Relaxed point defects in TiPtNi2 (Cmcm)

Each is one defect in a periodic cell, named by the atoms that it adds and removes. Nearby atoms may have rearranged, and its site needn't be the most stable one. Unless it was free, the lattice is the bulk crystal's, which may come from another functional.

One Ni vacancy (Ni31Pt16Ti16), relaxed in r2SCAN:
63
Lattice="5.2674 0 -8.5174 5.2674 0 8.5174 -5.2674 -9.0359 0" pbc="T T T"
Ti 0.029 -8.993 -8.506
Ni 1.306 -8.261 -6.366
Pt 2.609 -6.078 -6.422
Ni 3.934 -3.731 -6.402
Pt 5.264 -1.553 -6.39
Ni -1.317 -6.777 -4.259
Ni 1.312 -6.777 -4.266
Ti 2.627 -4.526 -4.272
Pt 5.256 -4.52 -4.273
Ni 1.317 -2.259 -4.259
Ni 3.948 -2.259 -4.259
Ti 5.268 -0.002 -4.256
Pt -2.629 -9.027 -4.247
Pt -0.004 -7.485 -2.132
Ti 2.63 -7.457 -2.131
Ti -2.663 -7.444 -2.08
Ni -1.333 -5.315 -2.123
Ni 1.318 -5.306 -2.134
Ni 3.96 -5.314 -2.127
Pt 2.635 -2.966 -2.131
Ti 0.005 -2.945 -2.134
Ti 5.268 -2.935 -2.136
Ni 1.323 -0.777 -2.117
Ni 3.948 -0.782 -2.121
Ni 6.584 -0.79 -2.126
Pt -2.638 -9.009 0.013
Ni -1.279 -6.784 0.011
Ni 1.317 -6.777 0
Ni 3.913 -6.769 -0.011
Pt -0.006 -4.515 -0.004
Ti 2.625 -4.517 0
Pt 5.271 -4.545 -0.013
Ni -1.317 -2.259 0
Ni 3.951 -2.259 0
Ni 6.585 -2.273 0
Ni 1.316 -2.245 0
Ti 5.276 -0.001 0
Pt 7.907 -0.003 0.004
Ni -1.327 -8.24 2.127
Ni 1.315 -8.247 2.134
Ni 3.967 -8.239 2.123
Ti 0.004 -6.097 2.131
Pt 2.638 -6.069 2.132
Ti 5.297 -6.11 2.08
Ni 1.317 -3.728 2.126
Ni 3.953 -3.736 2.121
Ni 6.579 -3.741 2.117
Ti 2.633 -1.583 2.136
Pt 5.266 -1.552 2.131
Ti 7.897 -1.573 2.134
Pt 5.262 -4.526 4.247
Pt -2.622 -9.034 4.273
Ti 0.007 -9.028 4.272
Ni -1.317 -6.777 4.259
Ni 1.322 -6.777 4.266
Ti 2.633 -4.515 4.256
Ni 1.317 -2.259 4.259
Ni 3.953 -2.259 4.259
Pt 0.025 -7.476 6.422
Ni 1.327 -5.293 6.366
Pt 2.637 -2.965 6.39
Ni 3.967 -0.787 6.402
Ti 2.604 -4.561 8.506
